Relaxed structures: Fr3Bi

Films of Fr3Bi with (110) faces were cut to different thicknesses. Each has the bulk's composition, and bare surfaces. The in-plane lattice was held at the bulk's, and all atoms relaxed.

The (110) surface of Fr3Bi (Fm-3m), 6.6 Å film, relaxed in r2SCAN:
8
Lattice="6.7849 0 0 0 9.5953 0 0 0 16.3161" pbc="T T F"
Fr 0 2.077 6.045
Fr 0 7.519 6.045
Fr 3.392 4.798 6.632
Bi 3.392 0 7.349
Bi 0 4.798 8.968
Fr 0 0 9.684
Fr 3.392 2.721 10.271
Fr 3.392 6.874 10.271

The (110) surface of Fr3Bi (Fm-3m), 6.6 Å film, relaxed in PBEsol:
8
Lattice="6.6321 0 0 0 9.3792 0 0 0 16.3161" pbc="T T F"
Fr 0 2.031 6.065
Fr 0 7.348 6.065
Fr 3.316 4.69 6.643
Bi 3.316 0 7.387
Bi 0 4.69 8.929
Fr 0 0 9.673
Fr 3.316 2.659 10.251
Fr 3.316 6.72 10.251

The (110) surface of Fr3Bi (Fm-3m), 9.9 Å film, relaxed in r2SCAN:
12
Lattice="6.7849 0 0 0 9.5953 0 0 0 19.6322" pbc="T T F"
Fr 0 2.108 5.926
Fr 0 7.487 5.926
Bi 3.392 0 6.612
Fr 3.392 4.798 6.757
Fr 0 0 9.816
Fr 3.392 2.289 9.816
Bi 0 4.798 9.816
Fr 3.392 7.307 9.816
Fr 3.392 4.798 12.876
Bi 3.392 0 13.02
Fr 0 2.108 13.706
Fr 0 7.487 13.706

The (110) surface of Fr3Bi (Fm-3m), 9.9 Å film, relaxed in PBEsol:
12
Lattice="6.6321 0 0 0 9.3792 0 0 0 19.6322" pbc="T T F"
Fr 0 2.076 6.024
Fr 0 7.303 6.024
Bi 3.316 0 6.69
Fr 3.316 4.69 6.77
Fr 0 0 9.816
Fr 3.316 2.258 9.816
Bi 0 4.69 9.816
Fr 3.316 7.121 9.816
Bi 3.316 0 12.942
Fr 3.316 4.69 12.862
Fr 0 2.076 13.608
Fr 0 7.303 13.608

The (110) surface of Fr3Bi (Fm-3m), 13.3 Å film, relaxed in r2SCAN:
16
Lattice="6.7849 0 0 0 9.5953 0 0 0 22.9483" pbc="T T F"
Fr 0 2.176 5.755
Fr 0 7.419 5.755
Bi 3.392 0 6.847
Fr 3.392 4.798 6.798
Fr 0 0 9.246
Bi 0 4.798 9.198
Fr 3.392 2.4 10.098
Fr 3.392 7.195 10.098
Fr 0 2.398 12.85
Fr 0 7.198 12.85
Fr 3.392 4.798 13.702
Bi 3.392 0 13.751
Bi 0 4.798 16.101
Fr 0 0 16.15
Fr 3.392 2.622 17.193
Fr 3.392 6.974 17.193

The (110) surface of Fr3Bi (Fm-3m), 13.3 Å film, relaxed in PBEsol:
16
Lattice="6.6321 0 0 0 9.3792 0 0 0 22.9483" pbc="T T F"
Fr 0 2.134 5.836
Fr 0 7.245 5.836
Fr 3.316 4.69 6.844
Bi 3.316 0 6.947
Bi 0 4.69 9.191
Fr 0 0 9.269
Fr 3.316 2.362 10.12
Fr 3.316 7.017 10.12
Fr 0 2.327 12.829
Fr 0 7.052 12.829
Fr 3.316 4.69 13.679
Bi 3.316 0 13.757
Bi 0 4.69 16.002
Fr 0 0 16.104
Fr 3.316 2.555 17.112
Fr 3.316 6.824 17.112
